Relaxed structures from a DFT study of these cases:
- Mo(CO)6 adsorbed on a full inhibitor layer of benzenethiol (bound by PhSH + OH* → C6H5S* + H2O; 2.7 per nm²) on amorphous Al2O3 with 7.2 OH per nm²
- the reaction [C6H5S]* + Mo(CO)6 → [C6H5S]Mo(CO)5* + CO at a full inhibitor layer of benzenethiol (bound by PhSH + OH* → C6H5S* + H2O; 2.7 per nm²) on amorphous Al2O3 with 7.2 OH per nm²
- the reaction Mo(CO)6 → Mo(CO)5* + CO at a full inhibitor layer of benzenethiol (bound by PhSH + OH* → C6H5S* + H2O; 2.7 per nm²) on amorphous Al2O3 with 7.2 OH per nm²
- Mo(CO)6 adsorbed on a full inhibitor layer of benzenethiol (bound by PhSH + OH* → C6H5S* + H2O; 2.7 per nm²), less one molecule per cell, on amorphous Al2O3 with 7.2 OH per nm²
- the reaction [C6H5S]* + Mo(CO)6 → [C6H5S]Mo(CO)5* + CO at a full inhibitor layer of benzenethiol (bound by PhSH + OH* → C6H5S* + H2O; 2.7 per nm²), less one molecule per cell, on amorphous Al2O3 with 7.2 OH per nm²
- the reaction Mo(CO)6 → Mo(CO)5* + CO at a full inhibitor layer of benzenethiol (bound by PhSH + OH* → C6H5S* + H2O; 2.7 per nm²), less one molecule per cell, on amorphous Al2O3 with 7.2 OH per nm²

They can include metastable forms and reference structures, such as a clean host or a free molecule. Learned potentials proposed many of the starting structures, and made any amorphous part.

A slab (Al36C12H22O59S2), relaxed in r2SCAN+rVV10 with the first 52 atoms held:
131
Lattice="10.3634 0 0 -0.0736 10.699 0 0 0 27.5" pbc="T T F"
H 0.559 4.656 6
H 9.607 0.713 6.199
H 5.632 10.403 6.731
O 0.467 5.129 6.829
O 9.748 10.666 6.761
H 9.216 6.821 7.071
O 5.081 10.394 7.52
H 5.85 3.325 7.611
H 1.074 0.032 7.696
O 8.667 6.339 7.703
O 9.895 2.857 7.856
O 7.309 9.059 7.923
O 7.394 1.112 8.008
O 5.21 2.731 8.013
O 2.407 3.369 8.13
Al 9.449 4.684 8.081
Al 1.776 5.05 8.104
O 2.843 6.349 8.106
Al 8.641 10.293 8.097
O 1.708 0.529 8.281
Al 1.059 2.227 8.485
Al 5.694 1.061 8.626
O 7.882 4.029 8.639
O 9.609 8.793 8.656
Al 8.473 2.212 8.85
Al 5.698 9.097 8.78
Al 8.071 7.672 8.858
O 3.776 9.044 9.201
Al 3.864 3.176 9.336
O 0.419 4.942 9.326
O 9.387 0.712 9.424
Al 3.141 7.388 9.432
O 4.031 1.361 9.509
O 6.329 7.542 9.528
Al 2.936 10.63 9.5
O 5.972 10.427 9.972
Al 6.879 4.149 10.114
O 0.801 2.328 10.245
O 5.134 4.168 10.174
Al 10.305 8.272 10.16
O 1.593 7.613 10.329
O 9.011 7.104 10.36
O 7.605 2.534 10.503
O 2.728 4.054 10.619
Al 0.226 0.58 10.739
O 4.096 6.629 10.674
Al 0.954 4.024 10.781
O 1.936 10.629 10.955
O 7.274 5.504 11.122
Al 5.875 6.843 11.183
O 9.971 9.604 11.252
Al 4.009 4.947 11.604
Al 5.9 10.112 11.631
Al 8.887 5.932 11.701
O 10.056 4.55 11.957
Al 8.013 1.822 12.092
Al 1.991 7.264 12.082
O 9.74 1.328 12.21
O 6.384 8.442 12.181
O 4.393 10.534 12.451
O 6.883 0.556 12.579
O 2.468 5.644 12.57
O 5.235 5.976 12.623
O 0.278 7.442 12.687
Al 2.563 10.399 12.707
O 4.507 3.581 12.777
Al 10.089 9.14 12.898
O 2.746 8.527 13.05
O 7.629 3.118 13.197
O 2.286 1.446 13.302
O 8.613 5.934 13.512
O 0.881 10.225 13.545
Al 0.391 1.207 13.713
Al 3.472 2.599 13.823
Al 6.003 3.331 13.795
Al 9.68 4.377 13.815
Al 7.059 8.493 13.863
Al 5.34 0.25 13.989
O 8.811 8.633 13.965
Al 2.261 5.363 14.321
Al 5.126 6.137 14.331
O 0.278 2.912 14.369
O 5.043 1.907 14.479
O 0.542 5.526 14.538
Al 9.972 7.063 14.469
H 1.24 3.253 14.685
O 2.59 3.735 14.795
O 6.49 7.14 14.802
O 6.556 9.962 14.76
O 3.737 10.067 14.797
O 9.365 0.902 14.9
O 6.047 4.714 14.923
O 3.487 6.58 14.859
Al 2.87 8.356 14.91
Al 7.637 5.645 15.097
O 1.031 8.046 15.224
O 8.661 4.158 15.361
Al 7.975 10.656 15.624
H 3.621 10.473 15.679
Al 9.103 2.498 15.81
O 8.857 6.767 15.936
O 7.495 1.596 16.202
H 0.918 8.247 16.165
H 8.566 7.606 16.352
O 8.421 9.449 16.788
H 6.815 1.779 16.862
H 2.207 0.426 17.123
H 10.13 4.98 17.055
S 3.243 8.399 17.254
C 3.221 0.473 17.509
H 8.936 9.711 17.554
S 10.272 2.08 17.68
H 3.184 2.609 17.656
C 3.878 9.987 17.709
C 3.765 1.711 17.835
C 0.367 4.823 17.94
H 0.779 6.909 18.186
C 5.152 10.08 18.283
C 5.026 1.79 18.417
C 0.567 3.536 18.441
H 5.729 9.176 18.435
C 0.94 5.912 18.582
C 5.744 0.616 18.653
H 5.431 2.751 18.712
H 6.723 0.664 19.119
C 1.335 3.365 19.597
C 1.72 5.743 19.72
H 1.488 2.367 19.992
C 1.908 4.462 20.225
H 2.176 6.6 20.199
H 2.506 4.311 21.116

A slab (Al36C18H22MoO65S2), relaxed in r2SCAN+rVV10 with the first 52 atoms held:
144
Lattice="10.3634 0 0 -0.0736 10.699 0 0 0 30" pbc="T T F"
H 0.559 4.656 6
H 9.607 0.713 6.199
H 5.632 10.403 6.731
O 0.467 5.129 6.829
O 9.748 10.666 6.761
H 9.216 6.821 7.071
O 5.081 10.394 7.52
H 5.85 3.325 7.611
H 1.074 0.032 7.696
O 8.667 6.339 7.703
O 9.895 2.857 7.856
O 7.309 9.059 7.923
O 7.394 1.112 8.008
O 5.21 2.731 8.013
O 2.407 3.369 8.13
Al 9.449 4.684 8.081
Al 1.776 5.05 8.104
O 2.843 6.349 8.106
Al 8.641 10.293 8.097
O 1.708 0.529 8.281
Al 1.059 2.227 8.485
Al 5.694 1.061 8.626
O 7.882 4.029 8.639
O 9.609 8.793 8.656
Al 8.473 2.212 8.85
Al 5.698 9.097 8.78
Al 8.071 7.672 8.858
O 3.776 9.044 9.201
Al 3.864 3.176 9.336
O 0.419 4.942 9.326
O 9.387 0.712 9.424
Al 3.141 7.388 9.432
O 4.031 1.361 9.509
O 6.329 7.542 9.528
Al 2.936 10.63 9.5
O 5.972 10.427 9.972
Al 6.879 4.149 10.114
O 0.801 2.328 10.245
O 5.134 4.168 10.174
Al 10.305 8.272 10.16
O 1.593 7.613 10.329
O 9.011 7.104 10.36
O 7.605 2.534 10.503
O 2.728 4.054 10.619
Al 0.226 0.58 10.739
O 4.096 6.629 10.674
Al 0.954 4.024 10.781
O 1.936 10.629 10.955
O 7.274 5.504 11.122
Al 5.875 6.843 11.183
O 9.971 9.604 11.252
Al 4.009 4.947 11.604
Al 5.879 10.123 11.644
Al 8.887 5.926 11.715
O 10.063 4.55 11.954
Al 8.016 1.812 12.091
Al 2.009 7.279 12.076
O 9.735 1.305 12.21
O 6.376 8.456 12.189
O 4.39 10.543 12.535
O 6.879 0.548 12.593
O 2.485 5.651 12.564
O 5.233 5.974 12.61
O 0.302 7.449 12.663
Al 2.55 10.404 12.677
O 4.505 3.586 12.798
Al 10.113 9.148 12.899
O 2.766 8.544 13.058
O 7.638 3.102 13.195
O 2.308 1.441 13.322
O 8.63 5.942 13.524
O 0.906 10.241 13.525
Al 0.384 1.229 13.725
Al 3.525 2.546 13.803
Al 6.031 3.338 13.803
Al 9.669 4.363 13.842
Al 7.103 8.501 13.857
O 8.845 8.633 13.96
Al 5.399 0.22 14.058
Al 2.266 5.399 14.298
Al 5.167 6.148 14.313
O 0.181 2.887 14.382
Al 9.981 7.038 14.414
O 5.07 1.896 14.5
O 0.568 5.508 14.533
O 2.601 3.717 14.806
O 6.512 7.161 14.79
O 6.665 9.969 14.809
H 1.656 3.355 14.888
O 6.035 4.715 14.901
O 3.517 6.561 14.853
Al 2.874 8.329 14.917
O 9.464 0.817 14.974
O 3.948 9.896 14.98
O 1.036 8.037 15.164
Al 7.621 5.656 15.263
O 8.633 4.181 15.385
Al 9.205 2.528 15.746
Al 8.054 10.667 15.696
O 8.961 6.791 15.916
H 4.031 10.076 15.932
H 1.004 7.991 16.138
O 7.59 1.625 16.212
H 8.72 7.61 16.377
H 2.332 0.237 16.743
H 6.941 1.869 16.875
O 8.559 9.572 17
O 6.697 5.939 17.229
S 3.012 8.072 17.298
H 9.391 9.863 17.422
O 5.545 10.685 17.436
S 0.048 2.476 17.642
C 2.767 0.132 17.734
H 7.705 3.722 17.792
C 6.922 6.954 17.771
C 6.031 9.813 18.01
H 2.815 2.248 18.064
C 3.007 9.562 18.237
C 3.029 1.275 18.487
C 8.142 3.663 18.78
Mo 7.409 8.558 18.802
C 9.428 3.144 18.949
C 0.169 10.334 19.066
C 9.098 7.531 19.38
C 3.45 9.467 19.564
H 6.436 4.564 19.71
O 10.035 6.956 19.686
C 3.522 1.171 19.779
C 7.431 4.162 19.865
H 3.65 8.488 19.979
O 0.417 10.639 20.125
C 9.987 3.144 20.233
C 6.346 7.741 20.236
C 7.735 10.068 20.217
C 3.658 10.606 20.326
H 3.723 2.062 20.361
H 0.623 2.752 20.375
O 7.842 0.11 21.081
C 7.99 4.155 21.138
O 5.713 7.252 21.064
C 9.272 3.646 21.311
H 4.008 10.504 21.347
H 7.434 4.548 21.98
H 9.725 3.639 22.295

A slab (Al36C17H22MoO64S2), relaxed in r2SCAN+rVV10 with the first 52 atoms held:
142
Lattice="10.3634 0 0 -0.0736 10.699 0 0 0 30" pbc="T T F"
H 0.559 4.656 6
H 9.607 0.713 6.199
H 5.632 10.403 6.731
O 0.467 5.129 6.829
O 9.748 10.666 6.761
H 9.216 6.821 7.071
O 5.081 10.394 7.52
H 5.85 3.325 7.611
H 1.074 0.032 7.696
O 8.667 6.339 7.703
O 9.895 2.857 7.856
O 7.309 9.059 7.923
O 7.394 1.112 8.008
O 5.21 2.731 8.013
O 2.407 3.369 8.13
Al 9.449 4.684 8.081
Al 1.776 5.05 8.104
O 2.843 6.349 8.106
Al 8.641 10.293 8.097
O 1.708 0.529 8.281
Al 1.059 2.227 8.485
Al 5.694 1.061 8.626
O 7.882 4.029 8.639
O 9.609 8.793 8.656
Al 8.473 2.212 8.85
Al 5.698 9.097 8.78
Al 8.071 7.672 8.858
O 3.776 9.044 9.201
Al 3.864 3.176 9.336
O 0.419 4.942 9.326
O 9.387 0.712 9.424
Al 3.141 7.388 9.432
O 4.031 1.361 9.509
O 6.329 7.542 9.528
Al 2.936 10.63 9.5
O 5.972 10.427 9.972
Al 6.879 4.149 10.114
O 0.801 2.328 10.245
O 5.134 4.168 10.174
Al 10.305 8.272 10.16
O 1.593 7.613 10.329
O 9.011 7.104 10.36
O 7.605 2.534 10.503
O 2.728 4.054 10.619
Al 0.226 0.58 10.739
O 4.096 6.629 10.674
Al 0.954 4.024 10.781
O 1.936 10.629 10.955
O 7.274 5.504 11.122
Al 5.875 6.843 11.183
O 9.971 9.604 11.252
Al 4.009 4.947 11.604
Al 5.876 10.125 11.65
Al 8.884 5.926 11.71
O 10.064 4.558 11.951
Al 8.011 1.805 12.09
Al 2.003 7.282 12.081
O 9.734 1.302 12.208
O 6.371 8.46 12.201
O 6.895 0.527 12.597
O 2.474 5.649 12.554
O 5.243 5.962 12.6
O 4.388 10.538 12.553
O 0.301 7.461 12.68
Al 2.543 10.4 12.684
O 4.498 3.586 12.801
Al 10.101 9.157 12.899
O 2.754 8.546 13.07
O 7.614 3.098 13.178
O 2.31 1.435 13.319
O 8.635 5.947 13.519
O 0.896 10.241 13.537
Al 0.385 1.235 13.72
Al 3.523 2.543 13.806
Al 6.023 3.34 13.801
Al 9.696 4.37 13.831
Al 7.098 8.534 13.872
O 8.842 8.641 13.972
Al 5.367 0.213 14.089
O 0.205 2.898 14.348
Al 2.273 5.396 14.293
Al 5.18 6.151 14.299
Al 9.982 7.052 14.43
O 5.072 1.899 14.505
O 0.575 5.525 14.535
O 2.615 3.722 14.806
O 3.534 6.558 14.801
O 6.52 7.169 14.778
H 1.676 3.362 14.911
O 6.049 4.724 14.897
Al 2.87 8.31 14.93
O 6.657 10.002 14.851
O 9.455 0.851 14.974
O 3.918 9.903 15.013
Al 7.639 5.654 15.19
O 1.037 8.036 15.221
O 8.635 4.173 15.349
Al 8.135 0.002 15.725
Al 9.274 2.557 15.767
O 8.935 6.775 15.925
H 4.027 10.016 15.974
H 1.03 7.844 16.175
O 7.696 1.63 16.385
H 8.666 7.593 16.372
O 8.587 9.535 16.946
H 7.105 1.899 17.093
H 1.339 10.214 17.073
S 3.246 7.879 17.237
O 6.539 6.057 17.348
H 9.481 9.69 17.287
S 0.342 2.777 17.476
O 5.009 10.697 17.683
H 7.994 3.942 17.804
C 6.761 7.104 17.806
C 1.428 9.85 18.096
C 5.793 9.938 18.064
C 2.312 8.808 18.405
Mo 7.305 8.783 18.74
H 0.119 0.598 18.849
C 8.445 3.788 18.778
C 9.74 3.268 18.875
C 0.698 10.472 19.107
C 8.936 7.673 19.391
O 9.796 7.011 19.735
C 2.461 8.437 19.748
H 6.744 4.57 19.817
C 7.747 4.169 19.917
H 3.144 7.635 19.998
C 7.838 10.376 19.963
C 10.323 3.159 20.142
H 0.967 2.768 20.229
C 6.224 8.134 20.246
C 0.85 10.091 20.435
O 8.095 0.507 20.725
C 1.748 9.078 20.749
O 5.596 7.734 21.126
C 8.33 4.052 21.173
H 0.286 10.593 21.211
C 9.624 3.553 21.275
H 1.892 8.773 21.779
H 7.786 4.353 22.059
H 10.096 3.465 22.246

A slab (Al36C12H22O59S2), relaxed in r2SCAN+rVV10 with the first 52 atoms held:
131
Lattice="10.3634 0 0 -0.0736 10.699 0 0 0 27.5" pbc="T T F"
H 0.559 4.656 6
H 9.607 0.713 6.199
H 5.632 10.403 6.731
O 0.467 5.129 6.829
O 9.748 10.666 6.761
H 9.216 6.821 7.071
O 5.081 10.394 7.52
H 5.85 3.325 7.611
H 1.074 0.032 7.696
O 8.667 6.339 7.703
O 9.895 2.857 7.856
O 7.309 9.059 7.923
O 7.394 1.112 8.008
O 5.21 2.731 8.013
O 2.407 3.369 8.13
Al 9.449 4.684 8.081
Al 1.776 5.05 8.104
O 2.843 6.349 8.106
Al 8.641 10.293 8.097
O 1.708 0.529 8.281
Al 1.059 2.227 8.485
Al 5.694 1.061 8.626
O 7.882 4.029 8.639
O 9.609 8.793 8.656
Al 8.473 2.212 8.85
Al 5.698 9.097 8.78
Al 8.071 7.672 8.858
O 3.776 9.044 9.201
Al 3.864 3.176 9.336
O 0.419 4.942 9.326
O 9.387 0.712 9.424
Al 3.141 7.388 9.432
O 4.031 1.361 9.509
O 6.329 7.542 9.528
Al 2.936 10.63 9.5
O 5.972 10.427 9.972
Al 6.879 4.149 10.114
O 0.801 2.328 10.245
O 5.134 4.168 10.174
Al 10.305 8.272 10.16
O 1.593 7.613 10.329
O 9.011 7.104 10.36
O 7.605 2.534 10.503
O 2.728 4.054 10.619
Al 0.226 0.58 10.739
O 4.096 6.629 10.674
Al 0.954 4.024 10.781
O 1.936 10.629 10.955
O 7.274 5.504 11.122
Al 5.875 6.843 11.183
O 9.971 9.604 11.252
Al 4.009 4.947 11.604
Al 5.901 10.111 11.631
Al 8.887 5.932 11.702
O 10.056 4.549 11.958
Al 8.013 1.822 12.092
Al 1.99 7.264 12.082
O 9.74 1.329 12.209
O 6.384 8.442 12.18
O 4.393 10.533 12.45
O 6.882 0.556 12.579
O 2.468 5.644 12.57
O 5.235 5.976 12.624
O 0.277 7.441 12.687
Al 2.563 10.399 12.707
O 4.507 3.581 12.777
Al 10.089 9.14 12.898
O 2.746 8.526 13.05
O 7.628 3.118 13.197
O 2.285 1.447 13.3
O 8.613 5.933 13.513
O 0.881 10.225 13.545
Al 0.39 1.207 13.712
Al 3.471 2.599 13.821
Al 6.003 3.331 13.795
Al 9.68 4.376 13.816
Al 7.059 8.492 13.863
Al 5.34 0.25 13.988
O 8.81 8.633 13.965
Al 2.261 5.363 14.322
Al 5.126 6.136 14.332
O 0.278 2.911 14.372
O 5.042 1.907 14.478
O 0.542 5.526 14.538
Al 9.971 7.062 14.469
H 1.24 3.253 14.686
O 2.589 3.735 14.795
O 6.49 7.139 14.803
O 6.554 9.96 14.758
O 3.733 10.07 14.794
O 9.362 0.9 14.896
O 6.047 4.713 14.923
O 3.487 6.58 14.86
Al 2.869 8.357 14.91
Al 7.637 5.643 15.098
O 1.03 8.047 15.223
O 8.661 4.157 15.362
Al 7.973 10.654 15.621
H 3.614 10.479 15.674
Al 9.099 2.495 15.808
O 8.857 6.765 15.937
O 7.49 1.594 16.196
H 0.911 8.262 16.16
H 8.566 7.604 16.353
O 8.42 9.449 16.786
H 6.813 1.775 16.859
H 10.181 4.962 17.039
H 2.207 0.437 17.117
S 3.241 8.409 17.253
C 3.22 0.483 17.505
H 8.932 9.715 17.553
S 10.252 2.064 17.685
H 3.184 2.619 17.651
C 3.876 9.998 17.704
C 3.764 1.722 17.831
C 0.404 4.798 17.932
H 0.863 6.876 18.169
C 5.15 10.09 18.28
C 5.024 1.799 18.415
C 0.569 3.511 18.445
H 5.727 9.186 18.431
C 0.994 5.878 18.574
C 5.742 0.626 18.65
H 5.429 2.761 18.71
H 6.721 0.674 19.116
C 1.318 3.33 19.612
C 1.755 5.7 19.723
H 1.444 2.332 20.015
C 1.907 4.419 20.24
H 2.224 6.549 20.203
H 2.49 4.26 21.14

A slab (Al36C18H22MoO65S2), relaxed in r2SCAN+rVV10 with the first 52 atoms held:
144
Lattice="10.3634 0 0 -0.0736 10.699 0 0 0 30" pbc="T T F"
H 0.559 4.656 6
H 9.607 0.713 6.199
H 5.632 10.403 6.731
O 0.467 5.129 6.829
O 9.748 10.666 6.761
H 9.216 6.821 7.071
O 5.081 10.394 7.52
H 5.85 3.325 7.611
H 1.074 0.032 7.696
O 8.667 6.339 7.703
O 9.895 2.857 7.856
O 7.309 9.059 7.923
O 7.394 1.112 8.008
O 5.21 2.731 8.013
O 2.407 3.369 8.13
Al 9.449 4.684 8.081
Al 1.776 5.05 8.104
O 2.843 6.349 8.106
Al 8.641 10.293 8.097
O 1.708 0.529 8.281
Al 1.059 2.227 8.485
Al 5.694 1.061 8.626
O 7.882 4.029 8.639
O 9.609 8.793 8.656
Al 8.473 2.212 8.85
Al 5.698 9.097 8.78
Al 8.071 7.672 8.858
O 3.776 9.044 9.201
Al 3.864 3.176 9.336
O 0.419 4.942 9.326
O 9.387 0.712 9.424
Al 3.141 7.388 9.432
O 4.031 1.361 9.509
O 6.329 7.542 9.528
Al 2.936 10.63 9.5
O 5.972 10.427 9.972
Al 6.879 4.149 10.114
O 0.801 2.328 10.245
O 5.134 4.168 10.174
Al 10.305 8.272 10.16
O 1.593 7.613 10.329
O 9.011 7.104 10.36
O 7.605 2.534 10.503
O 2.728 4.054 10.619
Al 0.226 0.58 10.739
O 4.096 6.629 10.674
Al 0.954 4.024 10.781
O 1.936 10.629 10.955
O 7.274 5.504 11.122
Al 5.875 6.843 11.183
O 9.971 9.604 11.252
Al 4.009 4.947 11.604
Al 5.913 10.107 11.634
Al 8.877 5.938 11.721
O 10.055 4.561 11.958
Al 8.029 1.822 12.089
Al 1.997 7.262 12.076
O 9.75 1.314 12.216
O 6.398 8.438 12.188
O 4.404 10.523 12.467
O 6.888 0.563 12.578
O 2.481 5.651 12.575
O 5.232 5.981 12.617
O 4.537 3.56 12.745
O 0.298 7.462 12.702
Al 2.569 10.4 12.694
Al 10.092 9.152 12.899
O 2.77 8.524 13.034
O 7.675 3.114 13.208
O 2.302 1.438 13.3
O 8.617 5.96 13.539
O 0.9 10.219 13.545
Al 0.411 1.206 13.715
Al 3.494 2.598 13.8
Al 6.031 3.326 13.775
Al 9.644 4.4 13.828
Al 7.077 8.468 13.875
Al 5.363 0.246 13.99
O 8.825 8.663 13.981
Al 2.27 5.359 14.324
Al 5.159 6.12 14.321
O 0.268 2.921 14.351
O 5.054 1.9 14.473
O 0.554 5.526 14.543
Al 9.986 7.06 14.459
H 1.212 3.258 14.665
O 2.617 3.733 14.76
O 6.491 7.142 14.841
O 3.747 10.029 14.835
O 6.57 9.952 14.756
O 9.417 0.89 14.933
O 6.047 4.692 14.889
O 3.517 6.582 14.871
Al 2.906 8.33 14.863
Al 7.615 5.651 15.319
O 1.107 8.042 15.256
O 8.674 4.172 15.396
Al 7.994 10.655 15.609
H 3.625 10.452 15.705
Al 9.101 2.503 15.802
O 8.939 6.829 15.945
O 7.477 1.615 16.108
H 0.986 8.107 16.214
H 8.65 7.663 16.371
H 6.749 1.827 16.702
O 8.384 9.487 16.834
O 6.919 5.602 17.229
H 2.016 0.239 17.336
S 3.378 8.433 17.344
O 2.278 4.905 17.362
H 9.569 4.957 17.428
C 3.046 0.441 17.612
H 8.912 9.791 17.577
S 10.277 2.091 17.662
C 3.89 10.089 17.736
H 2.704 2.54 17.756
C 5.955 5.997 17.781
C 3.436 1.751 17.87
C 3.072 5.486 17.944
C 5.197 10.372 18.137
H 5.927 9.576 18.191
C 4.727 2.022 18.307
C 5.634 0.976 18.46
H 5.018 3.037 18.549
C 9.837 4.734 18.45
H 6.636 1.168 18.834
C 10.223 3.442 18.808
Mo 4.476 6.626 18.906
H 9.518 6.745 19.105
C 9.833 5.748 19.4
C 5.902 7.763 19.837
C 0.274 3.191 20.119
C 4.931 5.176 20.171
C 3.078 7.332 20.307
H 0.586 2.192 20.4
O 6.754 8.306 20.374
C 10.233 5.497 20.708
O 5.19 4.331 20.907
O 2.88 0.564 21.068
C 0.28 4.215 21.057
O 2.378 7.73 21.11
C 3.883 0.074 21.22
H 10.226 6.29 21.445
H 0.601 4.004 22.071

A slab (Al36C17H22MoO64S2), relaxed in r2SCAN+rVV10 with the first 52 atoms held:
142
Lattice="10.3634 0 0 -0.0736 10.699 0 0 0 30" pbc="T T F"
H 0.559 4.656 6
H 9.607 0.713 6.199
H 5.632 10.403 6.731
O 0.467 5.129 6.829
O 9.748 10.666 6.761
H 9.216 6.821 7.071
O 5.081 10.394 7.52
H 5.85 3.325 7.611
H 1.074 0.032 7.696
O 8.667 6.339 7.703
O 9.895 2.857 7.856
O 7.309 9.059 7.923
O 7.394 1.112 8.008
O 5.21 2.731 8.013
O 2.407 3.369 8.13
Al 9.449 4.684 8.081
Al 1.776 5.05 8.104
O 2.843 6.349 8.106
Al 8.641 10.293 8.097
O 1.708 0.529 8.281
Al 1.059 2.227 8.485
Al 5.694 1.061 8.626
O 7.882 4.029 8.639
O 9.609 8.793 8.656
Al 8.473 2.212 8.85
Al 5.698 9.097 8.78
Al 8.071 7.672 8.858
O 3.776 9.044 9.201
Al 3.864 3.176 9.336
O 0.419 4.942 9.326
O 9.387 0.712 9.424
Al 3.141 7.388 9.432
O 4.031 1.361 9.509
O 6.329 7.542 9.528
Al 2.936 10.63 9.5
O 5.972 10.427 9.972
Al 6.879 4.149 10.114
O 0.801 2.328 10.245
O 5.134 4.168 10.174
Al 10.305 8.272 10.16
O 1.593 7.613 10.329
O 9.011 7.104 10.36
O 7.605 2.534 10.503
O 2.728 4.054 10.619
Al 0.226 0.58 10.739
O 4.096 6.629 10.674
Al 0.954 4.024 10.781
O 1.936 10.629 10.955
O 7.274 5.504 11.122
Al 5.875 6.843 11.183
O 9.971 9.604 11.252
Al 4.009 4.947 11.604
Al 5.913 10.107 11.635
Al 8.877 5.937 11.722
O 10.056 4.561 11.958
Al 8.029 1.822 12.089
Al 1.997 7.262 12.076
O 9.75 1.315 12.215
O 6.398 8.437 12.187
O 4.404 10.523 12.467
O 6.889 0.563 12.578
O 2.481 5.65 12.574
O 5.232 5.981 12.616
O 4.536 3.561 12.746
O 0.298 7.462 12.703
Al 2.569 10.399 12.695
Al 10.091 9.152 12.899
O 2.771 8.523 13.033
O 7.674 3.113 13.208
O 2.3 1.439 13.297
O 8.617 5.96 13.539
O 0.9 10.219 13.545
Al 0.412 1.206 13.714
Al 3.492 2.598 13.799
Al 6.03 3.325 13.775
Al 9.646 4.4 13.829
Al 7.076 8.467 13.875
Al 5.361 0.246 13.991
O 8.824 8.665 13.982
Al 2.27 5.358 14.323
Al 5.159 6.12 14.321
O 0.268 2.919 14.353
O 5.052 1.9 14.473
O 0.555 5.526 14.543
Al 9.987 7.06 14.461
H 1.217 3.258 14.665
O 2.612 3.731 14.759
O 6.491 7.141 14.841
O 3.739 10.037 14.832
O 6.566 9.95 14.755
O 9.416 0.887 14.928
O 6.047 4.691 14.887
O 3.517 6.58 14.869
Al 2.908 8.33 14.862
Al 7.615 5.65 15.317
O 1.109 8.042 15.257
O 8.676 4.172 15.396
Al 7.993 10.653 15.605
H 3.615 10.458 15.702
Al 9.103 2.501 15.796
O 8.939 6.828 15.946
O 7.478 1.614 16.104
H 0.991 8.101 16.216
H 8.649 7.661 16.372
H 6.755 1.824 16.704
O 8.382 9.487 16.832
O 6.922 5.591 17.226
S 3.4 8.429 17.328
H 2.024 0.232 17.378
O 2.29 4.9 17.378
H 9.453 4.908 17.485
C 3.056 0.432 17.647
H 8.908 9.791 17.576
S 10.277 2.069 17.657
C 3.907 10.083 17.736
H 2.707 2.527 17.842
C 5.956 5.981 17.78
C 3.443 1.738 17.93
C 3.076 5.492 17.958
H 5.957 9.573 18.133
C 5.22 10.365 18.117
C 4.739 2.006 18.355
C 5.656 0.962 18.465
C 9.837 4.704 18.473
H 5.028 3.016 18.617
H 6.664 1.154 18.819
C 10.308 3.429 18.79
Mo 4.492 6.635 18.904
H 9.525 6.708 19.148
C 9.906 5.726 19.41
C 5.949 7.76 19.791
C 0.51 3.204 20.049
C 4.921 5.204 20.198
H 0.886 2.219 20.298
C 3.13 7.424 20.299
O 6.819 8.296 20.308
C 0.094 5.501 20.666
C 0.587 4.237 20.975
O 5.159 4.368 20.952
O 2.463 7.888 21.094
H 0.141 6.299 21.396
H 1.026 4.047 21.947
